Relaxed point defects in AlSbO3 (R-3)

Each is one defect in a periodic cell, named by the atoms that it adds and removes. Nearby atoms may have rearranged, and its site needn't be the most stable one. Unless it was free, the lattice is the bulk crystal's, which may come from another functional.

Sb in place of one O atom (Al12O35Sb13, charge -2, atomic moments summing to 0.4 μB), loosely relaxed in r2SCAN+rVV10:
60
Lattice="4.8687 -8.4328 0 -2.4344 -7.0274 6.7655 -7.3031 -1.4055 -6.7655" pbc="T T T"
O -4.067 -9.794 -4.407
O -1.616 -8.494 -4.424
O -4.142 -7.026 -4.423
O -6.444 -5.579 -4.426
O -3.986 -4.282 -4.361
O -6.518 -2.818 -4.382
Al -2.463 -9.855 -3.429
Al -4.885 -8.449 -3.399
Al -0.047 -8.431 -3.415
Al -4.862 -5.618 -3.387
Al -7.299 -4.209 -3.433
Al -2.417 -4.204 -3.286
O -3.151 -11.244 -2.359
O -3.303 -8.523 -2.358
O 1.538 -8.498 -2.372
O -5.563 -7.026 -2.354
O -0.733 -7.045 -2.371
O -8.191 -5.508 -2.422
O -5.75 -9.724 -2.297
O -0.886 -9.736 -2.342
O -3.298 -5.544 -2.306
O -0.844 -4.37 -2.29
O -5.744 -4.32 -2.336
O -3.177 -2.764 -2.305
Sb -4.883 -11.24 -1.393
Sb -0.057 -11.231 -1.352
Sb -2.434 -7.051 -1.375
Sb -7.301 -6.943 -1.38
Sb 0.35 -3.346 -0.917
Sb -7.316 -9.913 1.241
Sb 2.353 -9.833 1.237
Sb -4.875 -14.033 1.348
Sb 0.05 -5.661 1.296
Sb -2.465 -9.801 1.442
Sb -4.873 -5.633 1.375
O 0.827 -12.497 2.227
O -1.749 -5.549 2.186
O -1.735 -14.044 2.322
O -1.618 -11.318 2.332
O 3.304 -11.267 2.267
O -6.509 -8.334 2.303
O 0.884 -7.14 2.313
O -4.025 -12.544 2.355
O 0.629 -9.791 2.4
O -4.013 -7.142 2.427
O -4.109 -9.778 2.53
O -1.654 -8.331 2.456
Al 2.429 -12.553 3.258
Al -5.029 -8.416 3.334
Al -2.385 -6.865 3.308
Al -2.449 -12.643 3.39
Al -0.023 -11.205 3.361
Al -0.019 -8.43 3.424
O 1.674 -13.91 4.243
O -0.765 -6.928 4.225
O -0.842 -12.578 4.351
O 1.58 -11.292 4.36
O -0.726 -9.863 4.448
Sb 0.041 -14.07 5.392
Sb -2.742 -7.739 6.128

Sb in place of one Al atom (Al11O36Sb13, charge +2), loosely relaxed in r2SCAN+rVV10:
60
Lattice="4.8687 -8.4328 0 -2.4344 -7.0274 6.7655 -7.3031 -1.4055 -6.7655" pbc="T T T"
O -4.061 -9.741 -4.471
O -1.528 -8.48 -4.471
O -6.564 -2.863 -4.465
O -4.13 -7.032 -4.393
O -6.432 -5.566 -4.437
O -3.987 -4.319 -4.431
Sb -2.433 -9.835 -3.383
Al -4.965 -8.38 -3.384
Al 0.1 -8.378 -3.382
Al -4.865 -5.621 -3.382
Al -7.306 -4.325 -3.39
Al -2.411 -4.204 -3.383
O -5.723 -9.758 -2.37
O -0.734 -7.029 -2.38
O -5.726 -4.278 -2.374
O -3.168 -11.298 -2.303
O -0.803 -9.735 -2.298
O -3.337 -8.472 -2.298
O 1.595 -8.514 -2.321
O -5.605 -7.007 -2.333
O -8.173 -5.553 -2.334
O -3.295 -5.509 -2.335
O -0.858 -4.307 -2.337
O -3.143 -2.818 -2.344
Sb -7.33 -7.043 -1.351
Sb -4.984 -11.255 -1.346
Sb 0.062 -11.324 -1.334
Sb -2.391 -6.919 -1.332
Sb -4.898 -13.96 1.333
Sb -7.184 -9.852 1.334
Sb 2.366 -9.93 1.336
Sb -2.441 -9.835 1.359
Sb -4.838 -5.62 1.366
Sb -0.026 -5.636 1.352
O -1.697 -14.038 2.332
O -4.005 -12.553 2.337
O 0.871 -12.549 2.33
O -1.583 -11.314 2.343
O -4.165 -9.832 2.336
O 0.706 -9.846 2.346
O -1.583 -8.352 2.332
O -4.013 -7.11 2.349
O 0.837 -7.114 2.332
O -1.724 -5.618 2.345
O 3.29 -11.317 2.369
O -6.447 -8.361 2.373
Al 2.42 -12.666 3.391
Al -2.421 -12.631 3.372
Al -0.018 -11.253 3.378
Al -4.842 -8.428 3.398
Al -0.027 -8.438 3.369
Al -2.435 -7.031 3.383
O 1.718 -14.059 4.421
O -0.859 -12.575 4.414
O 1.556 -11.337 4.429
O -0.702 -9.842 4.426
O -3.281 -8.36 4.419
O -0.858 -7.115 4.42
Sb 0.014 -14.036 5.407
Sb -2.425 -9.839 5.396
